Relaxed crystal structures

Bi16FeSn15O56 (P-1), relaxed in r2SCAN:
{"group": "P-1", "cell": {"a": 10.637, "b": 10.649, "c": 10.677, "alpha": 90.56, "beta": 90.25, "gamma": 90.06}, "sites": [["Bi", "1a", 0, 0, 0], ["Bi", "1e", 0.5, 0.5, 0], ["Bi", "1f", 0.5, 0, 0.5], ["Bi", "1g", 0, 0.5, 0.5], ["Bi", "2i", 0.0251, 0.2592, 0.7502], ["Bi", "2i", 0.2211, 0.78, 0.5013], ["Bi", "2i", 0.2425, 0.2449, 0.0309], ["Bi", "2i", 0.2584, 0.5303, 0.2464], ["Bi", "2i", 0.2696, 0.9986, 0.7712], ["Bi", "2i", 0.4974, 0.2696, 0.2741], ["Fe", "1b", 0, 0, 0.5], ["Sn", "1c", 0, 0.5, 0], ["Sn", "1d", 0.5, 0, 0], ["Sn", "1h", 0.5, 0.5, 0.5], ["Sn", "2i", 0.0015, 0.7449, 0.7456], ["Sn", "2i", 0.2443, 0.7534, 0.0008], ["Sn", "2i", 0.2446, 0.2426, 0.4981], ["Sn", "2i", 0.2525, 0.9995, 0.2502], ["Sn", "2i", 0.2546, 0.4991, 0.7546], ["Sn", "2i", 0.4977, 0.2498, 0.745], ["O", "2i", 0.0768, 0.3698, 0.1202], ["O", "2i", 0.0766, 0.87, 0.6204], ["O", "2i", 0.1072, 0.6399, 0.3746], ["O", "2i", 0.1078, 0.1202, 0.5696], ["O", "2i", 0.1199, 0.4211, 0.8694], ["O", "2i", 0.1204, 0.8307, 0.875], ["O", "2i", 0.1213, 0.3335, 0.3829], ["O", "2i", 0.1261, 0.6172, 0.6697], ["O", "2i", 0.1262, 0.6238, 0.0813], ["O", "2i", 0.1305, 0.1329, 0.1771], ["O", "2i", 0.13, 0.9357, 0.3889], ["O", "2i", 0.1387, 0.1252, 0.8929], ["O", "2i", 0.1653, 0.8813, 0.1249], ["O", "2i", 0.1762, 0.3637, 0.6339], ["O", "2i", 0.3279, 0.6245, 0.8824], ["O", "2i", 0.333, 0.1259, 0.3736], ["O", "2i", 0.3671, 0.6783, 0.1319], ["O", "2i", 0.3667, 0.8816, 0.9234], ["O", "2i", 0.3694, 0.0817, 0.1186], ["O", "2i", 0.3703, 0.1658, 0.6245], ["O", "2i", 0.3747, 0.8756, 0.6259], ["O", "2i", 0.3758, 0.8765, 0.3324], ["O", "2i", 0.3773, 0.3926, 0.1414], ["O", "2i", 0.3809, 0.3653, 0.4292], ["O", "2i", 0.3825, 0.5761, 0.6327], ["O", "2i", 0.3826, 0.3774, 0.8326], ["O", "2i", 0.4195, 0.6183, 0.3697], ["O", "2i", 0.4279, 0.1164, 0.8656]]}

Bi16CrSn15O56 (P-1), relaxed in r2SCAN:
{"group": "P-1", "cell": {"a": 10.632, "b": 10.65, "c": 10.667, "alpha": 89.71, "beta": 89.76, "gamma": 89.87}, "sites": [["Bi", "1a", 0, 0, 0], ["Bi", "1e", 0.5, 0.5, 0], ["Bi", "1f", 0.5, 0, 0.5], ["Bi", "1g", 0, 0.5, 0.5], ["Bi", "2i", 0.0007, 0.2725, 0.2293], ["Bi", "2i", 0.2192, 0.7754, 0.4955], ["Bi", "2i", 0.2473, 0.2406, 0.9709], ["Bi", "2i", 0.2529, 0.0285, 0.2573], ["Bi", "2i", 0.2713, 0.4987, 0.7266], ["Bi", "2i", 0.4695, 0.7452, 0.2427], ["Cr", "1b", 0, 0, 0.5], ["Sn", "1c", 0, 0.5, 0], ["Sn", "1d", 0.5, 0, 0], ["Sn", "1h", 0.5, 0.5, 0.5], ["Sn", "2i", 0.0006, 0.748, 0.2485], ["Sn", "2i", 0.2426, 0.2467, 0.5018], ["Sn", "2i", 0.2463, 0.7557, 0.9985], ["Sn", "2i", 0.2517, 0.4991, 0.2551], ["Sn", "2i", 0.2531, 0.9992, 0.7438], ["Sn", "2i", 0.4999, 0.2532, 0.2449], ["O", "2i", 0.0656, 0.8712, 0.3846], ["O", "2i", 0.0818, 0.369, 0.8825], ["O", "2i", 0.1162, 0.4295, 0.136], ["O", "2i", 0.1178, 0.6327, 0.9224], ["O", "2i", 0.1184, 0.8343, 0.1217], ["O", "2i", 0.123, 0.1112, 0.4262], ["O", "2i", 0.1238, 0.1401, 0.1078], ["O", "2i", 0.1241, 0.3327, 0.6263], ["O", "2i", 0.1243, 0.6259, 0.6253], ["O", "2i", 0.1246, 0.9322, 0.6115], ["O", "2i", 0.1265, 0.6275, 0.3327], ["O", "2i", 0.1325, 0.1295, 0.8242], ["O", "2i", 0.1665, 0.3734, 0.3756], ["O", "2i", 0.1684, 0.8781, 0.8698], ["O", "2i", 0.322, 0.6327, 0.1305], ["O", "2i", 0.3325, 0.1213, 0.6166], ["O", "2i", 0.3591, 0.8924, 0.3753], ["O", "2i", 0.3646, 0.3822, 0.5707], ["O", "2i", 0.3658, 0.1765, 0.3671], ["O", "2i", 0.3695, 0.0766, 0.8784], ["O", "2i", 0.374, 0.6701, 0.8802], ["O", "2i", 0.3776, 0.3824, 0.1673], ["O", "2i", 0.379, 0.8702, 0.0775], ["O", "2i", 0.3794, 0.8738, 0.6691], ["O", "2i", 0.3818, 0.5829, 0.3702], ["O", "2i", 0.3927, 0.3758, 0.8595], ["O", "2i", 0.4205, 0.1206, 0.1296], ["O", "2i", 0.4247, 0.6174, 0.6331]]}

Bi16Sn15WO56 (P-1), relaxed in r2SCAN:
{"group": "P-1", "cell": {"a": 10.668, "b": 10.671, "c": 10.676, "alpha": 89.95, "beta": 89.75, "gamma": 89.84}, "sites": [["Bi", "1a", 0, 0, 0], ["Bi", "1e", 0.5, 0.5, 0], ["Bi", "1f", 0.5, 0, 0.5], ["Bi", "1g", 0, 0.5, 0.5], ["Bi", "2i", 0.0311, 0.255, 0.2594], ["Bi", "2i", 0.2295, 0.5017, 0.7734], ["Bi", "2i", 0.241, 0.9703, 0.2456], ["Bi", "2i", 0.2542, 0.757, 0.5284], ["Bi", "2i", 0.2728, 0.2289, 0.0015], ["Bi", "2i", 0.4957, 0.7285, 0.2679], ["Sn", "1b", 0, 0, 0.5], ["Sn", "1c", 0, 0.5, 0], ["Sn", "1d", 0.5, 0, 0], ["Sn", "2i", 0.0018, 0.2543, 0.7445], ["Sn", "2i", 0.2443, 0.0002, 0.7539], ["Sn", "2i", 0.2491, 0.5021, 0.2468], ["Sn", "2i", 0.2541, 0.7522, 0.9986], ["Sn", "2i", 0.2561, 0.2452, 0.5018], ["Sn", "2i", 0.4991, 0.2554, 0.2523], ["W", "1h", 0.5, 0.5, 0.5], ["O", "2i", 0.0773, 0.879, 0.3703], ["O", "2i", 0.0777, 0.3824, 0.8678], ["O", "2i", 0.1073, 0.6241, 0.6402], ["O", "2i", 0.1183, 0.4186, 0.1307], ["O", "2i", 0.1202, 0.1269, 0.8303], ["O", "2i", 0.1207, 0.6176, 0.3333], ["O", "2i", 0.122, 0.1299, 0.4231], ["O", "2i", 0.129, 0.3308, 0.621], ["O", "2i", 0.1286, 0.9218, 0.6211], ["O", "2i", 0.1303, 0.822, 0.1331], ["O", "2i", 0.1346, 0.617, 0.9289], ["O", "2i", 0.1398, 0.1078, 0.1242], ["O", "2i", 0.1667, 0.8784, 0.8829], ["O", "2i", 0.179, 0.368, 0.3707], ["O", "2i", 0.3307, 0.1191, 0.6269], ["O", "2i", 0.3323, 0.6268, 0.1248], ["O", "2i", 0.3661, 0.8673, 0.6772], ["O", "2i", 0.367, 0.0759, 0.8829], ["O", "2i", 0.3696, 0.8825, 0.0822], ["O", "2i", 0.3743, 0.3753, 0.875], ["O", "2i", 0.3745, 0.6674, 0.8733], ["O", "2i", 0.3743, 0.8609, 0.3921], ["O", "2i", 0.3754, 0.3768, 0.1689], ["O", "2i", 0.3841, 0.1677, 0.3792], ["O", "2i", 0.3839, 0.5743, 0.3662], ["O", "2i", 0.3887, 0.368, 0.5754], ["O", "2i", 0.4209, 0.6269, 0.6141], ["O", "2i", 0.4293, 0.1353, 0.1173]]}

Bi16FeSn15O56 (C2/m), relaxed in PBEsol:
{"group": "C2/m", "cell": {"a": 15.082, "b": 15.011, "c": 10.594, "beta": 90.08}, "sites": [["Bi", "2a", 0, 0, 0], ["Bi", "2b", 0, 0.5, 0], ["Bi", "4f", 0.25, 0.25, 0.5], ["Bi", "4h", 0, 0.2695, 0.5], ["Bi", "4i", 0.2537, 0, 0.0232], ["Bi", "8j", 0.1153, 0.1185, 0.2705], ["Bi", "8j", 0.1367, 0.3718, 0.2371], ["Fe", "2c", 0, 0, 0.5], ["Sn", "2d", 0, 0.5, 0.5], ["Sn", "4e", 0.25, 0.25, 0], ["Sn", "4g", 0, 0.252, 0], ["Sn", "4i", 0.2538, 0, 0.5004], ["Sn", "8j", 0.1229, 0.1221, 0.7479], ["Sn", "8j", 0.1264, 0.372, 0.7504], ["O", "4i", 0.12, 0, 0.1364], ["O", "4i", 0.1211, 0, 0.8347], ["O", "4i", 0.1268, 0, 0.42], ["O", "4i", 0.3701, 0, 0.1738], ["O", "4i", 0.3695, 0, 0.8869], ["O", "4i", 0.3766, 0, 0.5837], ["O", "8j", 0.0197, 0.0904, 0.6203], ["O", "8j", 0.0202, 0.1482, 0.8722], ["O", "8j", 0.0226, 0.3562, 0.875], ["O", "8j", 0.0281, 0.3951, 0.6188], ["O", "8j", 0.1226, 0.2472, 0.6671], ["O", "8j", 0.1247, 0.2546, 0.3754], ["O", "8j", 0.1252, 0.2556, 0.0791], ["O", "8j", 0.2276, 0.1024, 0.626], ["O", "8j", 0.2276, 0.1505, 0.8692], ["O", "8j", 0.2282, 0.3556, 0.8783], ["O", "8j", 0.2293, 0.3939, 0.6238]]}

Bi16Sn15MoO56 (P-1), relaxed in r2SCAN:
{"group": "P-1", "cell": {"a": 10.669, "b": 10.672, "c": 10.674, "alpha": 89.69, "beta": 89.89, "gamma": 89.8}, "sites": [["Bi", "1a", 0, 0, 0], ["Bi", "1e", 0.5, 0.5, 0], ["Bi", "1f", 0.5, 0, 0.5], ["Bi", "1g", 0, 0.5, 0.5], ["Bi", "2i", 0.03, 0.7591, 0.7543], ["Bi", "2i", 0.2288, 0.273, 0.0013], ["Bi", "2i", 0.2437, 0.7446, 0.471], ["Bi", "2i", 0.2546, 0.0307, 0.2595], ["Bi", "2i", 0.2737, 0.5051, 0.7307], ["Bi", "2i", 0.4986, 0.7706, 0.2266], ["Sn", "1b", 0, 0, 0.5], ["Sn", "1c", 0, 0.5, 0], ["Sn", "1d", 0.5, 0, 0], ["Sn", "2i", 0.0002, 0.2443, 0.7538], ["Sn", "2i", 0.245, 0.2559, 0.5016], ["Sn", "2i", 0.2478, 0.7457, 0.0013], ["Sn", "2i", 0.2542, 0.0019, 0.7445], ["Sn", "2i", 0.2554, 0.4989, 0.2521], ["Sn", "2i", 0.4983, 0.7515, 0.7534], ["Mo", "1h", 0.5, 0.5, 0.5], ["O", "2i", 0.0758, 0.367, 0.8828], ["O", "2i", 0.0785, 0.8713, 0.3789], ["O", "2i", 0.1075, 0.1399, 0.1241], ["O", "2i", 0.1179, 0.6301, 0.9175], ["O", "2i", 0.1187, 0.3304, 0.6263], ["O", "2i", 0.1209, 0.923, 0.63], ["O", "2i", 0.1216, 0.8331, 0.1171], ["O", "2i", 0.1268, 0.1201, 0.8304], ["O", "2i", 0.1297, 0.1219, 0.423], ["O", "2i", 0.1327, 0.6336, 0.3226], ["O", "2i", 0.1352, 0.4292, 0.1172], ["O", "2i", 0.1394, 0.6253, 0.6077], ["O", "2i", 0.1677, 0.3839, 0.379], ["O", "2i", 0.178, 0.8697, 0.867], ["O", "2i", 0.3307, 0.1291, 0.621], ["O", "2i", 0.3325, 0.6252, 0.1264], ["O", "2i", 0.3676, 0.1782, 0.3705], ["O", "2i", 0.3681, 0.3878, 0.5745], ["O", "2i", 0.3723, 0.5792, 0.3855], ["O", "2i", 0.3736, 0.6679, 0.8753], ["O", "2i", 0.3755, 0.3746, 0.8749], ["O", "2i", 0.3761, 0.8925, 0.3598], ["O", "2i", 0.3766, 0.3751, 0.1687], ["O", "2i", 0.3824, 0.0778, 0.8678], ["O", "2i", 0.3831, 0.8651, 0.071], ["O", "2i", 0.3827, 0.8799, 0.667], ["O", "2i", 0.4183, 0.118, 0.1305], ["O", "2i", 0.4261, 0.618, 0.6339]]}

Bi16GaSn15O56 (P-1), relaxed in r2SCAN:
{"group": "P-1", "cell": {"a": 10.65, "b": 10.655, "c": 10.662, "alpha": 89.8, "beta": 89.77, "gamma": 89.8}, "sites": [["Bi", "1a", 0, 0, 0], ["Bi", "1e", 0.5, 0.5, 0], ["Bi", "1f", 0.5, 0, 0.5], ["Bi", "1g", 0, 0.5, 0.5], ["Bi", "2i", 0.0001, 0.7275, 0.772], ["Bi", "2i", 0.2163, 0.778, 0.4966], ["Bi", "2i", 0.2462, 0.031, 0.2637], ["Bi", "2i", 0.2508, 0.2379, 0.9723], ["Bi", "2i", 0.2729, 0.498, 0.727], ["Bi", "2i", 0.4678, 0.7458, 0.2423], ["Ga", "1b", 0, 0, 0.5], ["Sn", "1c", 0, 0.5, 0], ["Sn", "1d", 0.5, 0, 0], ["Sn", "1h", 0.5, 0.5, 0.5], ["Sn", "2i", 0.0003, 0.2521, 0.7528], ["Sn", "2i", 0.2436, 0.2472, 0.5013], ["Sn", "2i", 0.2464, 0.7557, 0.9989], ["Sn", "2i", 0.2511, 0.4997, 0.2555], ["Sn", "2i", 0.2534, 0.9981, 0.7433], ["Sn", "2i", 0.4994, 0.2536, 0.2432], ["O", "2i", 0.0673, 0.8718, 0.3822], ["O", "2i", 0.0827, 0.3689, 0.883], ["O", "2i", 0.1158, 0.43, 0.1365], ["O", "2i", 0.1183, 0.6323, 0.9233], ["O", "2i", 0.1177, 0.8344, 0.1211], ["O", "2i", 0.1231, 0.1399, 0.1116], ["O", "2i", 0.1242, 0.3317, 0.6262], ["O", "2i", 0.1256, 0.6281, 0.3328], ["O", "2i", 0.1272, 0.1164, 0.4191], ["O", "2i", 0.1285, 0.9264, 0.6142], ["O", "2i", 0.1292, 0.6264, 0.6204], ["O", "2i", 0.1327, 0.1282, 0.8251], ["O", "2i", 0.1667, 0.3761, 0.3772], ["O", "2i", 0.1686, 0.8776, 0.8708], ["O", "2i", 0.3219, 0.6333, 0.1316], ["O", "2i", 0.3335, 0.1209, 0.6164], ["O", "2i", 0.3544, 0.8908, 0.3829], ["O", "2i", 0.3652, 0.3821, 0.5713], ["O", "2i", 0.3675, 0.1772, 0.3666], ["O", "2i", 0.3695, 0.0755, 0.8777], ["O", "2i", 0.3736, 0.6679, 0.8804], ["O", "2i", 0.3769, 0.3834, 0.1664], ["O", "2i", 0.3813, 0.5834, 0.3709], ["O", "2i", 0.381, 0.8683, 0.0767], ["O", "2i", 0.3808, 0.8728, 0.6698], ["O", "2i", 0.3938, 0.3734, 0.8593], ["O", "2i", 0.4196, 0.1241, 0.1254], ["O", "2i", 0.4255, 0.6161, 0.6348]]}

Bi16Sn15RuO56 (P-1), relaxed in r2SCAN:
{"group": "P-1", "cell": {"a": 10.657, "b": 10.662, "c": 10.667, "alpha": 89.75, "beta": 89.74, "gamma": 89.94}, "sites": [["Bi", "1a", 0, 0, 0], ["Bi", "1e", 0.5, 0.5, 0], ["Bi", "1f", 0.5, 0, 0.5], ["Bi", "1g", 0, 0.5, 0.5], ["Bi", "2i", 0.0302, 0.7558, 0.7574], ["Bi", "2i", 0.2294, 0.0018, 0.2731], ["Bi", "2i", 0.243, 0.472, 0.7458], ["Bi", "2i", 0.2548, 0.2586, 0.0303], ["Bi", "2i", 0.2747, 0.7277, 0.5017], ["Bi", "2i", 0.4992, 0.2283, 0.7701], ["Sn", "1b", 0, 0, 0.5], ["Sn", "1c", 0, 0.5, 0], ["Sn", "1d", 0.5, 0, 0], ["Sn", "2i", 0.0001, 0.7541, 0.2447], ["Sn", "2i", 0.2459, 0.5012, 0.2557], ["Sn", "2i", 0.2486, 0.0014, 0.7456], ["Sn", "2i", 0.2541, 0.7444, 0.0011], ["Sn", "2i", 0.2562, 0.2531, 0.4988], ["Sn", "2i", 0.4987, 0.7527, 0.7507], ["Ru", "1h", 0.5, 0.5, 0.5], ["O", "2i", 0.076, 0.8828, 0.367], ["O", "2i", 0.0786, 0.3797, 0.8701], ["O", "2i", 0.1076, 0.1237, 0.1404], ["O", "2i", 0.1173, 0.9184, 0.6308], ["O", "2i", 0.1199, 0.6269, 0.3307], ["O", "2i", 0.1221, 0.1175, 0.8331], ["O", "2i", 0.1215, 0.629, 0.922], ["O", "2i", 0.1262, 0.8297, 0.1195], ["O", "2i", 0.1304, 0.4233, 0.1213], ["O", "2i", 0.1333, 0.323, 0.6334], ["O", "2i", 0.1352, 0.1178, 0.4293], ["O", "2i", 0.1395, 0.6074, 0.6256], ["O", "2i", 0.1678, 0.3791, 0.3838], ["O", "2i", 0.1779, 0.8671, 0.8694], ["O", "2i", 0.3312, 0.6212, 0.1284], ["O", "2i", 0.333, 0.1269, 0.6249], ["O", "2i", 0.368, 0.3704, 0.1777], ["O", "2i", 0.3699, 0.576, 0.3857], ["O", "2i", 0.3739, 0.8742, 0.6676], ["O", "2i", 0.3755, 0.3603, 0.8927], ["O", "2i", 0.3754, 0.3861, 0.5786], ["O", "2i", 0.376, 0.1683, 0.3748], ["O", "2i", 0.3755, 0.8747, 0.3743], ["O", "2i", 0.3817, 0.666, 0.8776], ["O", "2i", 0.3821, 0.8675, 0.0772], ["O", "2i", 0.3831, 0.0711, 0.8653], ["O", "2i", 0.4183, 0.1308, 0.1183], ["O", "2i", 0.4295, 0.6322, 0.614]]}

Bi16TiSn15O56 (P-1), relaxed in r2SCAN:
{"group": "P-1", "cell": {"a": 10.654, "b": 10.659, "c": 10.671, "alpha": 89.76, "beta": 89.71, "gamma": 89.7}, "sites": [["Bi", "1a", 0, 0, 0], ["Bi", "1e", 0.5, 0.5, 0], ["Bi", "1f", 0.5, 0, 0.5], ["Bi", "1g", 0, 0.5, 0.5], ["Bi", "2i", 0.0018, 0.2729, 0.229], ["Bi", "2i", 0.2214, 0.7754, 0.4983], ["Bi", "2i", 0.2465, 0.2411, 0.9698], ["Bi", "2i", 0.2563, 0.0316, 0.2569], ["Bi", "2i", 0.2705, 0.4976, 0.7262], ["Bi", "2i", 0.4688, 0.7452, 0.2423], ["Ti", "1b", 0, 0, 0.5], ["Sn", "1c", 0, 0.5, 0], ["Sn", "1d", 0.5, 0, 0], ["Sn", "1h", 0.5, 0.5, 0.5], ["Sn", "2i", 0.0003, 0.7468, 0.2485], ["Sn", "2i", 0.244, 0.2469, 0.5012], ["Sn", "2i", 0.2455, 0.7561, 0.9992], ["Sn", "2i", 0.2515, 0.4996, 0.2552], ["Sn", "2i", 0.2544, 0.9992, 0.7446], ["Sn", "2i", 0.4988, 0.7455, 0.7555], ["O", "2i", 0.0621, 0.8697, 0.3862], ["O", "2i", 0.0825, 0.3699, 0.8819], ["O", "2i", 0.1168, 0.4295, 0.1355], ["O", "2i", 0.1172, 0.6332, 0.9233], ["O", "2i", 0.1172, 0.8339, 0.1225], ["O", "2i", 0.1241, 0.1405, 0.1069], ["O", "2i", 0.1249, 0.3328, 0.6261], ["O", "2i", 0.1252, 0.6254, 0.6248], ["O", "2i", 0.1255, 0.6267, 0.3327], ["O", "2i", 0.1271, 0.1143, 0.4222], ["O", "2i", 0.1279, 0.9305, 0.6148], ["O", "2i", 0.1336, 0.1309, 0.8234], ["O", "2i", 0.1672, 0.3742, 0.3756], ["O", "2i", 0.1688, 0.8797, 0.8719], ["O", "2i", 0.3215, 0.6334, 0.1312], ["O", "2i", 0.3334, 0.1213, 0.6169], ["O", "2i", 0.3579, 0.8934, 0.3765], ["O", "2i", 0.3651, 0.3822, 0.5704], ["O", "2i", 0.3686, 0.1777, 0.3671], ["O", "2i", 0.3702, 0.077, 0.8786], ["O", "2i", 0.3734, 0.67, 0.881], ["O", "2i", 0.3785, 0.3836, 0.1678], ["O", "2i", 0.3787, 0.8708, 0.0776], ["O", "2i", 0.3791, 0.8727, 0.6692], ["O", "2i", 0.3813, 0.5833, 0.3708], ["O", "2i", 0.3936, 0.3756, 0.8593], ["O", "2i", 0.4216, 0.1212, 0.1299], ["O", "2i", 0.4232, 0.6173, 0.6327]]}

Bi16MnSn15O56 (P-1), relaxed in r2SCAN:
{"group": "P-1", "cell": {"a": 10.63, "b": 10.644, "c": 10.664, "alpha": 89.81, "beta": 89.73, "gamma": 89.8}, "sites": [["Bi", "1a", 0, 0, 0], ["Bi", "1e", 0.5, 0.5, 0], ["Bi", "1f", 0.5, 0, 0.5], ["Bi", "1g", 0, 0.5, 0.5], ["Bi", "2i", 0.0009, 0.2724, 0.2293], ["Bi", "2i", 0.2197, 0.7769, 0.4985], ["Bi", "2i", 0.2479, 0.2409, 0.9716], ["Bi", "2i", 0.2523, 0.029, 0.2582], ["Bi", "2i", 0.271, 0.4984, 0.7269], ["Bi", "2i", 0.4693, 0.7453, 0.243], ["Mn", "1b", 0, 0, 0.5], ["Sn", "1c", 0, 0.5, 0], ["Sn", "1d", 0.5, 0, 0], ["Sn", "1h", 0.5, 0.5, 0.5], ["Sn", "2i", 0.0001, 0.2518, 0.7512], ["Sn", "2i", 0.2429, 0.2462, 0.5019], ["Sn", "2i", 0.2462, 0.7559, 0.999], ["Sn", "2i", 0.2514, 0.4997, 0.2553], ["Sn", "2i", 0.2529, 0.9997, 0.744], ["Sn", "2i", 0.4998, 0.7465, 0.7552], ["O", "2i", 0.0623, 0.8737, 0.3877], ["O", "2i", 0.0821, 0.3691, 0.8823], ["O", "2i", 0.1164, 0.4299, 0.136], ["O", "2i", 0.1178, 0.6329, 0.9233], ["O", "2i", 0.1187, 0.8349, 0.1235], ["O", "2i", 0.1236, 0.1119, 0.4247], ["O", "2i", 0.1242, 0.1398, 0.1077], ["O", "2i", 0.1242, 0.3324, 0.6263], ["O", "2i", 0.1239, 0.9319, 0.6128], ["O", "2i", 0.125, 0.6251, 0.6253], ["O", "2i", 0.1263, 0.6292, 0.3331], ["O", "2i", 0.1325, 0.1297, 0.8245], ["O", "2i", 0.1667, 0.3739, 0.3759], ["O", "2i", 0.1684, 0.8784, 0.8706], ["O", "2i", 0.322, 0.6328, 0.1307], ["O", "2i", 0.3334, 0.1217, 0.6175], ["O", "2i", 0.3581, 0.8925, 0.3764], ["O", "2i", 0.3646, 0.3821, 0.5706], ["O", "2i", 0.3667, 0.1764, 0.3675], ["O", "2i", 0.3694, 0.0765, 0.8787], ["O", "2i", 0.3739, 0.67, 0.8804], ["O", "2i", 0.3775, 0.3825, 0.1675], ["O", "2i", 0.3778, 0.8729, 0.6688], ["O", "2i", 0.3792, 0.8703, 0.0776], ["O", "2i", 0.3817, 0.5829, 0.3704], ["O", "2i", 0.3931, 0.3753, 0.8598], ["O", "2i", 0.4209, 0.1209, 0.1298], ["O", "2i", 0.4241, 0.6176, 0.633]]}

Bi16HfSn15O56 (R-3), relaxed in r2SCAN:
{"group": "R-3", "cell": {"a": 15.068, "c": 18.631}, "sites": [["Bi", "3a", 0, 0, 0], ["Bi", "9e", 0.5, 0, 0], ["Bi", "18f", 0.0168, 0.2569, 0.5165], ["Bi", "18f", 0.0614, 0.1671, 0.1654], ["Hf", "3b", 0, 0, 0.5], ["Sn", "9d", 0.5, 0, 0.5], ["Sn", "18f", 0.0031, 0.25, 0.9986], ["Sn", "18f", 0.0778, 0.9119, 0.6671], ["O", "6c", 0, 0, 0.1249], ["O", "18f", 0.0006, 0.5177, 0.1235], ["O", "18f", 0.0243, 0.7599, 0.6439], ["O", "18f", 0.0289, 0.2706, 0.8887], ["O", "18f", 0.0355, 0.7766, 0.8936], ["O", "18f", 0.0399, 0.2692, 0.6389], ["O", "18f", 0.0622, 0.1349, 0.5592], ["O", "18f", 0.0653, 0.9273, 0.3071], ["O", "18f", 0.092, 0.8933, 0.776], ["O", "18f", 0.097, 0.9017, 0.0274]]}
